Relaxed structures: In0.8125Ga0.1875As/Al0.1875Ga0.8125As0.125Sb0.875 on InAs(001)

Each layer is strained to the substrate's lattice, and an alloy is one quasirandom cell.

A superlattice of the two layers (Al4As28Ga25In19Sb20), relaxed in r2SCAN:
96
Lattice="8.6069 0 0 0 8.6069 0 0 0 35.8639" pbc="T T T"
Ga 4.358 4.242 0.627
In 4.327 0.068 0.677
In 8.556 4.323 0.711
In 8.578 8.586 0.833
As 2.271 4.282 2.022
As 2.2 0.015 2.221
As 6.337 4.375 2.172
As 6.397 8.514 2.319
In 2.214 6.394 3.625
In 2.199 2.21 3.664
In 6.414 2.185 3.689
Ga 6.381 6.404 3.659
As 8.511 6.43 4.99
As 0.008 2.159 5.122
As 4.388 6.346 5.161
As 4.3 2.251 5.25
Ga 4.32 4.315 6.615
In 8.589 4.329 6.591
In 4.315 8.583 6.621
In 8.588 8.567 6.59
As 2.248 4.317 8
As 6.357 4.304 8.029
As 2.153 8.595 8.121
As 6.448 8.603 8.152
In 2.193 2.195 9.604
In 6.415 2.196 9.616
In 2.195 6.413 9.598
In 6.41 6.408 9.613
As 8.602 2.178 11.087
As 0.004 6.423 11.053
As 4.311 2.255 11.222
As 4.296 6.35 11.193
Ga 4.307 4.324 12.638
In 8.602 4.321 12.623
In 4.318 8.587 12.621
In 8.581 8.584 12.555
As 2.245 4.306 14.047
As 6.362 4.403 14.074
As 6.469 8.501 14.142
As 2.127 8.604 14.066
In 6.435 2.167 15.516
Ga 6.436 6.435 15.541
In 2.164 2.143 15.573
In 2.149 6.463 15.583
As 8.477 6.449 17.013
As 4.415 6.478 16.999
As 4.327 2.13 17.082
As 8.575 2.148 17.058
Ga 4.334 4.323 18.304
Ga 8.566 4.295 18.347
Al 8.473 0.004 18.375
Ga 4.415 8.59 18.4
Sb 2.169 4.306 19.811
Sb 2.157 8.599 19.808
As 6.442 0.02 19.858
Sb 6.429 4.292 19.874
Ga 6.367 2.063 21.337
Ga 2.158 6.454 21.322
Ga 6.443 6.554 21.262
Ga 2.251 2.145 21.357
Sb 0.004 2.142 22.803
As 4.31 2.136 22.799
Sb 4.313 6.464 22.824
Sb 8.594 6.468 22.812
Al 4.301 0.113 24.265
Ga 4.315 4.199 24.251
Ga 8.601 4.3 24.325
Al 0.007 0.006 24.362
Sb 2.168 4.287 25.85
Sb 6.444 4.283 25.836
Sb 2.178 0.019 25.861
Sb 6.434 0.017 25.854
Ga 2.152 2.14 27.416
Ga 6.463 2.156 27.388
Ga 6.442 6.447 27.368
Ga 2.173 6.471 27.394
Sb 4.324 2.142 28.921
Sb 8.594 2.132 28.935
Sb 4.322 6.472 28.932
Sb 8.596 6.48 28.935
Ga 0.003 4.291 30.429
Ga 4.305 4.302 30.416
Ga 4.397 0.011 30.493
Al 8.501 0.023 30.565
Sb 6.445 4.295 31.936
Sb 2.198 0.037 31.986
As 6.411 0.032 31.969
Sb 2.168 4.28 31.956
Ga 6.433 6.549 33.348
Ga 2.177 6.451 33.439
Ga 6.357 2.087 33.45
Ga 2.279 2.17 33.574
Sb 8.579 2.11 34.917
Sb 4.331 6.392 34.935
Sb 8.586 6.5 34.866
As 4.359 2.225 34.983
